Relaxed structures from a DFT study of atomic O adsorbed on Mo(110) precovered with 1.7 (CH3)3CN per nm²

They can include metastable forms and reference structures, such as a clean host or a free molecule. Learned potentials proposed many of the starting structures, and made any amorphous part.

A slab (C12H27Mo100N3O), relaxed in rev-vdW-DF2 with the first 50 atoms held:
143
Lattice="13.6343 0 0 -4.5448 12.8545 0 0 0 25" pbc="T T F"
Mo 0 0 6
Mo 2.727 0 6
Mo 5.454 0 6
Mo 8.181 0 6
Mo 10.907 0 6
Mo -0.909 2.571 6
Mo 1.818 2.571 6
Mo 4.545 2.571 6
Mo 7.272 2.571 6
Mo 9.998 2.571 6
Mo -1.818 5.142 6
Mo 0.909 5.142 6
Mo 3.636 5.142 6
Mo 6.363 5.142 6
Mo 9.089 5.142 6
Mo -2.727 7.713 6
Mo 0 7.713 6
Mo 2.727 7.713 6
Mo 5.454 7.713 6
Mo 8.181 7.713 6
Mo -3.636 10.284 6
Mo -0.909 10.284 6
Mo 1.818 10.284 6
Mo 4.545 10.284 6
Mo 7.272 10.284 6
Mo 0.909 1.286 8.226
Mo 3.636 1.286 8.226
Mo 6.363 1.286 8.226
Mo 9.089 1.286 8.226
Mo 11.816 1.286 8.226
Mo 0 3.856 8.226
Mo 2.727 3.856 8.226
Mo 5.454 3.856 8.226
Mo 8.181 3.856 8.226
Mo 10.907 3.856 8.226
Mo -0.909 6.427 8.226
Mo 1.818 6.427 8.226
Mo 4.545 6.427 8.226
Mo 7.272 6.427 8.226
Mo 9.999 6.427 8.226
Mo -1.818 8.998 8.226
Mo 0.909 8.998 8.226
Mo 3.636 8.998 8.226
Mo 6.363 8.998 8.226
Mo 9.089 8.998 8.226
Mo -2.727 11.569 8.226
Mo 0 11.569 8.226
Mo 2.727 11.569 8.226
Mo 5.454 11.569 8.226
Mo 8.181 11.569 8.226
Mo 1.82 2.593 10.429
Mo 10.012 2.558 10.403
Mo 3.645 5.135 10.444
Mo 0.016 7.72 10.424
Mo -0.906 10.281 10.449
Mo 1.811 10.271 10.415
Mo 7.263 10.272 10.411
Mo 2.725 0.006 10.468
Mo -0.905 2.568 10.482
Mo 4.545 2.569 10.451
Mo 7.281 2.566 10.47
Mo -1.817 5.149 10.473
Mo 6.356 5.139 10.466
Mo 9.097 5.132 10.463
Mo 0.91 5.152 10.473
Mo -2.715 7.709 10.468
Mo 2.736 7.707 10.471
Mo 5.452 7.705 10.468
Mo 8.178 7.723 10.459
Mo 4.542 10.28 10.481
Mo 9.993 10.285 10.467
Mo 0.913 12.847 10.467
Mo 6.366 12.846 10.484
Mo -4.534 12.851 10.474
Mo 3.626 12.853 10.472
Mo 3.651 1.287 12.576
Mo 11.739 1.345 12.617
Mo 0.083 3.777 12.618
Mo 2.748 3.847 12.584
Mo 8.193 3.837 12.576
Mo 5.449 3.875 12.599
Mo 1.795 6.415 12.577
Mo 7.36 6.379 12.579
Mo -1.814 8.992 12.573
Mo 0.911 8.993 12.57
Mo 3.574 9.049 12.617
Mo 9.08 8.991 12.582
Mo -2.682 11.54 12.648
Mo 5.565 11.533 12.592
Mo 0.001 11.562 12.58
Mo 2.726 11.573 12.64
Mo 0.901 1.276 12.661
Mo 6.337 1.31 12.658
Mo 9.103 1.298 12.662
Mo 10.906 3.838 12.651
Mo -0.903 6.41 12.651
Mo 4.574 6.427 12.668
Mo 9.984 6.437 12.657
Mo 6.375 9.009 12.677
Mo 8.198 11.547 12.659
O 4.949 8.08 13.815
N 7.711 0.327 13.927
N 11.352 5.461 13.935
N -4.048 12.495 13.937
H 5.174 12.064 15.316
C 7.808 0.248 15.417
H 12.296 0.924 15.443
H -0.277 4.384 15.396
C 11.443 5.429 15.428
C -4.078 12.555 15.431
H 1.09 1.795 15.515
H 11.932 3.307 15.537
H -0.597 6.924 15.528
H 3.763 10.973 15.478
H 2.437 0.626 15.599
H 9.394 1.74 15.55
H 9.6 4.285 15.646
H -2.245 7.603 15.629
H -2.587 10.976 15.648
H 1.433 11.931 15.623
H 7.45 12.024 15.597
H 5.729 0.84 15.72
H 7.744 2.412 15.683
H 9.37 6.05 15.705
H 9.362 10.393 15.662
C 4.186 11.938 15.8
C 1.401 0.816 15.92
C -1.279 4.274 15.855
C -1.609 6.756 15.935
C 8.125 12.841 15.896
C 6.408 0.018 16.002
C 8.385 1.561 15.962
C 10.038 5.228 16.009
C -3.609 11.207 15.995
H -1.15 4.258 16.949
H 4.347 11.904 16.889
H 12.627 0.094 16.992
H 1.381 0.879 17.02
H -1.541 6.747 17.034
H 8.462 1.522 17.06
H 10.078 5.199 17.109
H -3.604 11.234 17.096
H 1.912 12.82 17.101

A slab (C12H27Mo100N3O), relaxed in rev-vdW-DF2 with the first 50 atoms held:
143
Lattice="13.6343 0 0 -4.5448 12.8545 0 0 0 25" pbc="T T F"
Mo 0 0 6
Mo 2.727 0 6
Mo 5.454 0 6
Mo 8.181 0 6
Mo 10.907 0 6
Mo -0.909 2.571 6
Mo 1.818 2.571 6
Mo 4.545 2.571 6
Mo 7.272 2.571 6
Mo 9.998 2.571 6
Mo -1.818 5.142 6
Mo 0.909 5.142 6
Mo 3.636 5.142 6
Mo 6.363 5.142 6
Mo 9.089 5.142 6
Mo -2.727 7.713 6
Mo 0 7.713 6
Mo 2.727 7.713 6
Mo 5.454 7.713 6
Mo 8.181 7.713 6
Mo -3.636 10.284 6
Mo -0.909 10.284 6
Mo 1.818 10.284 6
Mo 4.545 10.284 6
Mo 7.272 10.284 6
Mo 0.909 1.286 8.226
Mo 3.636 1.286 8.226
Mo 6.363 1.286 8.226
Mo 9.089 1.286 8.226
Mo 11.816 1.286 8.226
Mo 0 3.856 8.226
Mo 2.727 3.856 8.226
Mo 5.454 3.856 8.226
Mo 8.181 3.856 8.226
Mo 10.907 3.856 8.226
Mo -0.909 6.427 8.226
Mo 1.818 6.427 8.226
Mo 4.545 6.427 8.226
Mo 7.272 6.427 8.226
Mo 9.999 6.427 8.226
Mo -1.818 8.998 8.226
Mo 0.909 8.998 8.226
Mo 3.636 8.998 8.226
Mo 6.363 8.998 8.226
Mo 9.089 8.998 8.226
Mo -2.727 11.569 8.226
Mo 0 11.569 8.226
Mo 2.727 11.569 8.226
Mo 5.454 11.569 8.226
Mo 8.181 11.569 8.226
Mo 5.472 0.007 10.424
Mo 8.177 0.002 10.447
Mo 7.275 2.555 10.428
Mo 12.706 2.557 10.43
Mo -2.71 7.699 10.397
Mo 2.731 7.736 10.43
Mo 5.456 7.705 10.436
Mo -4.534 12.853 10.441
Mo 1.811 2.57 10.466
Mo 4.552 2.566 10.454
Mo 9.989 2.571 10.47
Mo -1.815 5.138 10.477
Mo 0.918 5.137 10.475
Mo 3.634 5.147 10.464
Mo 6.371 5.13 10.47
Mo 9.084 5.137 10.476
Mo 0.003 7.712 10.481
Mo 8.182 7.709 10.474
Mo -3.63 10.285 10.476
Mo -0.908 10.289 10.473
Mo 1.814 10.293 10.468
Mo 4.552 10.285 10.465
Mo 7.271 10.285 10.474
Mo 6.364 12.846 10.467
Mo -1.803 12.85 10.471
Mo 0.91 1.259 12.576
Mo 3.645 1.276 12.577
Mo 6.378 1.275 12.573
Mo 9.086 1.303 12.598
Mo 11.843 1.306 12.573
Mo 2.779 3.824 12.648
Mo 11.005 3.816 12.611
Mo 5.461 3.852 12.577
Mo 4.569 6.434 12.574
Mo -0.989 6.48 12.621
Mo 7.239 6.467 12.643
Mo 0.975 8.919 12.622
Mo 9.18 8.936 12.551
Mo 3.622 8.971 12.567
Mo 0.003 11.559 12.646
Mo 2.709 11.569 12.593
Mo 5.399 11.609 12.627
Mo 0.022 3.866 12.655
Mo 8.196 3.857 12.656
Mo 1.813 6.411 12.652
Mo 10.009 6.426 12.666
Mo -1.815 8.977 12.663
Mo 6.363 9.002 12.662
Mo -2.769 11.574 12.654
Mo 8.183 11.563 12.669
O 6.762 10.642 13.823
N 1.435 4.774 13.939
N 8.603 5.485 13.932
N -1.357 10.609 13.931
C 1.395 4.837 15.432
C 8.624 5.436 15.427
H -0.231 6.288 15.422
H 0.272 9.002 15.359
C -1.277 10.534 15.424
H 7.884 3.381 15.539
H 10.341 4.094 15.473
H 2.28 6.834 15.533
H -2.25 8.583 15.533
H 0.904 10.671 15.521
H 0.922 2.716 15.649
H -0.762 4.583 15.56
H 6.603 4.626 15.585
H 3.466 5.504 15.617
H 10.76 5.831 15.574
H 7.227 7.103 15.637
H 8.944 7.585 15.633
H -0.697 12.627 15.637
H 2.667 3.079 15.675
H -3.372 9.968 15.654
H -2.456 12.348 15.709
C 0.097 9.988 15.832
C 7.623 4.383 15.923
C 10.034 5.069 15.897
C 0.006 5.306 15.875
C 2.46 5.822 15.935
C -2.376 9.599 15.947
C 1.677 3.439 16
C 8.236 6.815 15.978
C -1.476 11.94 16.006
H 0.157 9.851 16.923
H 7.628 4.339 17.024
H 10.074 4.99 16.996
H -0.043 5.415 16.971
H 2.439 5.878 17.035
H -2.335 9.533 17.046
H 1.658 3.463 17.101
H 8.24 6.801 17.079
H -1.427 11.91 17.106

A slab (C12H27Mo100N3O), relaxed in rev-vdW-DF2 with the first 50 atoms held:
143
Lattice="13.6343 0 0 -4.5448 12.8545 0 0 0 25" pbc="T T F"
Mo 0 0 6
Mo 2.727 0 6
Mo 5.454 0 6
Mo 8.181 0 6
Mo 10.907 0 6
Mo -0.909 2.571 6
Mo 1.818 2.571 6
Mo 4.545 2.571 6
Mo 7.272 2.571 6
Mo 9.998 2.571 6
Mo -1.818 5.142 6
Mo 0.909 5.142 6
Mo 3.636 5.142 6
Mo 6.363 5.142 6
Mo 9.089 5.142 6
Mo -2.727 7.713 6
Mo 0 7.713 6
Mo 2.727 7.713 6
Mo 5.454 7.713 6
Mo 8.181 7.713 6
Mo -3.636 10.284 6
Mo -0.909 10.284 6
Mo 1.818 10.284 6
Mo 4.545 10.284 6
Mo 7.272 10.284 6
Mo 0.909 1.286 8.226
Mo 3.636 1.286 8.226
Mo 6.363 1.286 8.226
Mo 9.089 1.286 8.226
Mo 11.816 1.286 8.226
Mo 0 3.856 8.226
Mo 2.727 3.856 8.226
Mo 5.454 3.856 8.226
Mo 8.181 3.856 8.226
Mo 10.907 3.856 8.226
Mo -0.909 6.427 8.226
Mo 1.818 6.427 8.226
Mo 4.545 6.427 8.226
Mo 7.272 6.427 8.226
Mo 9.999 6.427 8.226
Mo -1.818 8.998 8.226
Mo 0.909 8.998 8.226
Mo 3.636 8.998 8.226
Mo 6.363 8.998 8.226
Mo 9.089 8.998 8.226
Mo -2.727 11.569 8.226
Mo 0 11.569 8.226
Mo 2.727 11.569 8.226
Mo 5.454 11.569 8.226
Mo 8.181 11.569 8.226
Mo 5.47 0.006 10.423
Mo 8.177 0.003 10.448
Mo 7.271 2.553 10.422
Mo 12.705 2.557 10.429
Mo -2.708 7.701 10.402
Mo 2.734 7.736 10.427
Mo 5.459 7.703 10.44
Mo -4.534 12.853 10.439
Mo 1.812 2.571 10.466
Mo 4.549 2.568 10.457
Mo 9.989 2.571 10.467
Mo -1.816 5.139 10.483
Mo 0.915 5.136 10.475
Mo 3.633 5.148 10.466
Mo 6.37 5.129 10.47
Mo 9.085 5.139 10.473
Mo 0.003 7.712 10.481
Mo 8.181 7.707 10.476
Mo -3.631 10.285 10.477
Mo -0.908 10.288 10.474
Mo 1.815 10.293 10.466
Mo 4.554 10.285 10.465
Mo 7.272 10.284 10.476
Mo 6.365 12.846 10.466
Mo -1.802 12.851 10.47
Mo 0.912 1.258 12.573
Mo 3.644 1.281 12.58
Mo 6.376 1.276 12.573
Mo 9.083 1.302 12.593
Mo 11.838 1.306 12.567
Mo 11.004 3.817 12.622
Mo 0.013 3.866 12.649
Mo 5.459 3.85 12.578
Mo 8.188 3.853 12.639
Mo 1.818 6.409 12.649
Mo 4.57 6.434 12.576
Mo -0.99 6.484 12.633
Mo 0.979 8.921 12.612
Mo 9.18 8.933 12.552
Mo 3.624 8.969 12.569
Mo 0.004 11.565 12.642
Mo 2.712 11.57 12.59
Mo 5.401 11.607 12.627
Mo 2.768 3.823 12.655
Mo 10.014 6.425 12.668
Mo 7.249 6.465 12.651
Mo -1.808 8.983 12.674
Mo 6.367 8.998 12.668
Mo -2.773 11.575 12.652
Mo 8.181 11.563 12.668
O 6.762 10.643 13.824
N 1.415 4.788 13.94
N 8.614 5.449 13.929
N -1.356 10.632 13.932
H 10.708 4.567 15.371
C 1.325 4.83 15.43
C 8.682 5.369 15.421
H -0.657 5.742 15.371
H 0.519 9.349 15.403
C -1.267 10.601 15.425
H -0.151 3.221 15.545
H 9.432 3.316 15.486
H 0.688 6.915 15.528
H 0.862 11.098 15.51
H 6.999 3.986 15.579
H 3.074 6.119 15.643
H 10.07 7.035 15.584
H -1.881 8.52 15.572
H -1.04 12.764 15.609
H 1.542 2.67 15.654
H 3.441 4.376 15.713
H 6.541 5.706 15.681
H 8.353 7.51 15.687
H -3.234 9.685 15.662
H -2.732 12.202 15.669
C 9.728 4.322 15.825
C 0.329 5.922 15.844
C 0.176 10.304 15.845
C 0.844 3.468 15.953
C 7.306 4.969 15.973
C 2.71 5.146 16.011
C 9.085 6.739 15.978
C -2.19 9.504 15.965
C -1.701 11.964 15.981
H 9.859 4.297 16.918
H 0.184 5.932 16.936
H 0.253 10.215 16.941
H 0.774 3.483 17.052
H 7.339 4.912 17.072
H 2.665 5.179 17.111
H 9.145 6.708 17.077
H -2.146 9.465 17.064
H -1.662 11.957 17.081

A slab (C12H27Mo100N3O), relaxed in rev-vdW-DF2 with the first 50 atoms held:
143
Lattice="13.6343 0 0 -4.5448 12.8545 0 0 0 25" pbc="T T F"
Mo 0 0 6
Mo 2.727 0 6
Mo 5.454 0 6
Mo 8.181 0 6
Mo 10.907 0 6
Mo -0.909 2.571 6
Mo 1.818 2.571 6
Mo 4.545 2.571 6
Mo 7.272 2.571 6
Mo 9.998 2.571 6
Mo -1.818 5.142 6
Mo 0.909 5.142 6
Mo 3.636 5.142 6
Mo 6.363 5.142 6
Mo 9.089 5.142 6
Mo -2.727 7.713 6
Mo 0 7.713 6
Mo 2.727 7.713 6
Mo 5.454 7.713 6
Mo 8.181 7.713 6
Mo -3.636 10.284 6
Mo -0.909 10.284 6
Mo 1.818 10.284 6
Mo 4.545 10.284 6
Mo 7.272 10.284 6
Mo 0.909 1.286 8.226
Mo 3.636 1.286 8.226
Mo 6.363 1.286 8.226
Mo 9.089 1.286 8.226
Mo 11.816 1.286 8.226
Mo 0 3.856 8.226
Mo 2.727 3.856 8.226
Mo 5.454 3.856 8.226
Mo 8.181 3.856 8.226
Mo 10.907 3.856 8.226
Mo -0.909 6.427 8.226
Mo 1.818 6.427 8.226
Mo 4.545 6.427 8.226
Mo 7.272 6.427 8.226
Mo 9.999 6.427 8.226
Mo -1.818 8.998 8.226
Mo 0.909 8.998 8.226
Mo 3.636 8.998 8.226
Mo 6.363 8.998 8.226
Mo 9.089 8.998 8.226
Mo -2.727 11.569 8.226
Mo 0 11.569 8.226
Mo 2.727 11.569 8.226
Mo 5.454 11.569 8.226
Mo 8.181 11.569 8.226
Mo 2.742 0.005 10.426
Mo 4.548 2.548 10.426
Mo 9.979 2.562 10.428
Mo 0.007 7.732 10.443
Mo 8.197 7.703 10.404
Mo 4.555 10.283 10.441
Mo 0.009 -0.001 10.471
Mo 10.907 0.002 10.451
Mo 1.823 2.564 10.452
Mo 7.268 2.572 10.47
Mo 12.715 2.572 10.466
Mo -1.807 5.141 10.472
Mo 0.913 5.139 10.454
Mo 3.636 5.129 10.472
Mo 6.353 5.14 10.473
Mo 9.094 5.138 10.481
Mo -2.724 7.715 10.482
Mo 2.728 7.711 10.463
Mo 5.462 7.719 10.473
Mo -0.922 10.297 10.454
Mo 1.827 10.281 10.468
Mo 7.278 10.276 10.472
Mo 9.994 10.292 10.472
Mo 0.911 12.848 10.456
Mo 3.633 12.844 10.458
Mo 0.919 1.285 12.576
Mo 3.652 1.273 12.568
Mo 6.364 1.302 12.601
Mo 9.116 1.292 12.59
Mo 11.819 1.279 12.587
Mo 0.067 3.843 12.638
Mo 5.488 3.816 12.648
Mo 8.284 3.813 12.625
Mo 2.736 3.862 12.58
Mo -0.932 6.408 12.629
Mo 1.869 6.417 12.642
Mo 4.594 6.394 12.637
Mo 9.916 6.486 12.633
Mo -1.756 8.932 12.624
Mo 0.843 9.018 12.616
Mo 6.339 8.991 12.572
Mo 9.084 8.977 12.649
Mo -2.732 11.554 12.641
Mo -0.021 11.566 12.59
Mo 2.743 11.572 12.573
Mo 5.447 11.557 12.59
Mo 10.928 3.86 12.659
Mo 7.312 6.438 12.651
Mo 3.632 8.979 12.659
Mo 8.139 11.583 12.655
O 2.196 8.07 13.821
N -1.3 4.776 13.928
N 5.949 5.428 13.925
N 9.514 10.616 13.926
H -2.535 8.958 15.34
C -1.317 4.871 15.419
C 5.931 5.401 15.421
H 10.74 6.375 15.396
C 9.6 10.538 15.417
H 5.385 3.287 15.538
H 7.761 4.228 15.536
H -0.362 6.839 15.466
H 8.566 8.618 15.53
H -1.85 10.608 15.494
H 3.991 4.404 15.554
H 10.153 4.695 15.59
H 0.779 5.467 15.56
H 8.016 5.998 15.603
H 4.37 6.929 15.558
H 6.034 7.574 15.612
H -3.385 12.611 15.633
H 11.774 2.773 15.682
H -0.103 3.076 15.683
H 7.489 10.036 15.66
H 8.482 12.388 15.712
C -2.674 9.95 15.814
C 5.025 4.262 15.909
C 7.356 5.178 15.931
C 10.951 5.398 15.872
C -0.21 5.828 15.885
C 5.391 6.742 15.936
C 8.475 9.636 15.947
C -1.077 3.475 16.012
C -4.185 11.948 16.003
H -2.606 9.813 16.905
H 5.015 4.227 17.01
H 7.376 5.128 17.031
H 10.923 5.54 16.965
H -0.209 5.91 16.983
H 5.346 6.739 17.037
H 8.522 9.567 17.045
H -1.083 3.521 17.112
H -4.132 11.913 17.103

A slab (C12H27Mo100N3), relaxed in rev-vdW-DF2 with the first 50 atoms held:
142
Lattice="13.6343 0 0 -4.5448 12.8545 0 0 0 25" pbc="T T F"
Mo 0 0 6
Mo 2.727 0 6
Mo 5.454 0 6
Mo 8.181 0 6
Mo 10.907 0 6
Mo -0.909 2.571 6
Mo 1.818 2.571 6
Mo 4.545 2.571 6
Mo 7.272 2.571 6
Mo 9.998 2.571 6
Mo -1.818 5.142 6
Mo 0.909 5.142 6
Mo 3.636 5.142 6
Mo 6.363 5.142 6
Mo 9.089 5.142 6
Mo -2.727 7.713 6
Mo 0 7.713 6
Mo 2.727 7.713 6
Mo 5.454 7.713 6
Mo 8.181 7.713 6
Mo -3.636 10.284 6
Mo -0.909 10.284 6
Mo 1.818 10.284 6
Mo 4.545 10.284 6
Mo 7.272 10.284 6
Mo 0.909 1.286 8.226
Mo 3.636 1.286 8.226
Mo 6.363 1.286 8.226
Mo 9.089 1.286 8.226
Mo 11.816 1.286 8.226
Mo 0 3.856 8.226
Mo 2.727 3.856 8.226
Mo 5.454 3.856 8.226
Mo 8.181 3.856 8.226
Mo 10.907 3.856 8.226
Mo -0.909 6.427 8.226
Mo 1.818 6.427 8.226
Mo 4.545 6.427 8.226
Mo 7.272 6.427 8.226
Mo 9.999 6.427 8.226
Mo -1.818 8.998 8.226
Mo 0.909 8.998 8.226
Mo 3.636 8.998 8.226
Mo 6.363 8.998 8.226
Mo 9.089 8.998 8.226
Mo -2.727 11.569 8.226
Mo 0 11.569 8.226
Mo 2.727 11.569 8.226
Mo 5.454 11.569 8.226
Mo 8.181 11.569 8.226
Mo 1.818 2.592 10.428
Mo 4.541 2.571 10.446
Mo 10.011 2.561 10.408
Mo 0.017 7.716 10.428
Mo 8.178 7.717 10.447
Mo 1.819 10.266 10.427
Mo 7.252 10.276 10.425
Mo 2.725 0.006 10.465
Mo 8.173 0.001 10.475
Mo -0.908 2.57 10.482
Mo 7.279 2.57 10.47
Mo -1.82 5.15 10.476
Mo 0.905 5.149 10.471
Mo 3.639 5.144 10.456
Mo 6.36 5.143 10.455
Mo 9.094 5.135 10.468
Mo -2.718 7.711 10.468
Mo 2.731 7.71 10.46
Mo 5.452 7.708 10.454
Mo -0.903 10.28 10.451
Mo 4.537 10.284 10.469
Mo 9.99 10.285 10.465
Mo 0.915 12.845 10.469
Mo -4.538 12.851 10.474
Mo 6.363 12.853 10.482
Mo 3.644 1.28 12.579
Mo 11.73 1.349 12.621
Mo 0.074 3.783 12.616
Mo 2.726 3.833 12.587
Mo 5.442 3.859 12.596
Mo 8.17 3.865 12.57
Mo -0.905 6.411 12.647
Mo 1.803 6.424 12.594
Mo 4.555 6.418 12.595
Mo 7.266 6.44 12.595
Mo 9.956 6.455 12.647
Mo -1.811 8.999 12.576
Mo 0.921 8.991 12.572
Mo 3.635 9.012 12.588
Mo 6.385 9.008 12.588
Mo 9.095 8.995 12.582
Mo -2.677 11.54 12.649
Mo 5.548 11.526 12.61
Mo 0.004 11.561 12.58
Mo 2.738 11.574 12.645
Mo 0.897 1.271 12.656
Mo 6.329 1.322 12.65
Mo 9.098 1.298 12.658
Mo 10.897 3.85 12.655
Mo 8.196 11.579 12.655
N 7.682 0.339 13.926
N 11.32 5.495 13.927
N -4.033 12.486 13.942
C 7.758 0.287 15.418
H 12.422 1.068 15.43
H -0.268 4.53 15.415
C 11.401 5.479 15.42
H 5.058 11.981 15.378
C -4.075 12.536 15.434
H 1.283 1.708 15.549
H 9.433 1.684 15.534
H 11.995 3.385 15.54
H -0.718 7.054 15.525
H 3.579 10.987 15.526
H 2.516 0.419 15.62
H 7.823 2.456 15.641
H 9.616 4.245 15.634
H -2.401 7.647 15.601
H 9.162 10.398 15.64
H 1.309 12.094 15.629
H 7.409 12.202 15.577
H 5.718 1.018 15.682
H 9.296 5.997 15.684
H -2.739 10.823 15.667
C 4.054 11.93 15.841
C 12.699 0.098 15.886
C 1.501 0.7 15.943
C 8.411 1.573 15.941
C -1.268 4.372 15.861
C -1.725 6.838 15.922
C 6.34 0.161 15.991
C 10.004 5.211 15.994
C -3.743 11.145 15.995
H 4.187 11.907 16.934
H 12.654 0.208 16.981
H 1.482 0.747 17.043
H 8.477 1.553 17.041
H -1.153 4.363 16.957
H -1.67 6.842 17.022
H 6.374 0.134 17.091
H 10.04 5.188 17.095
H -3.762 11.163 17.096
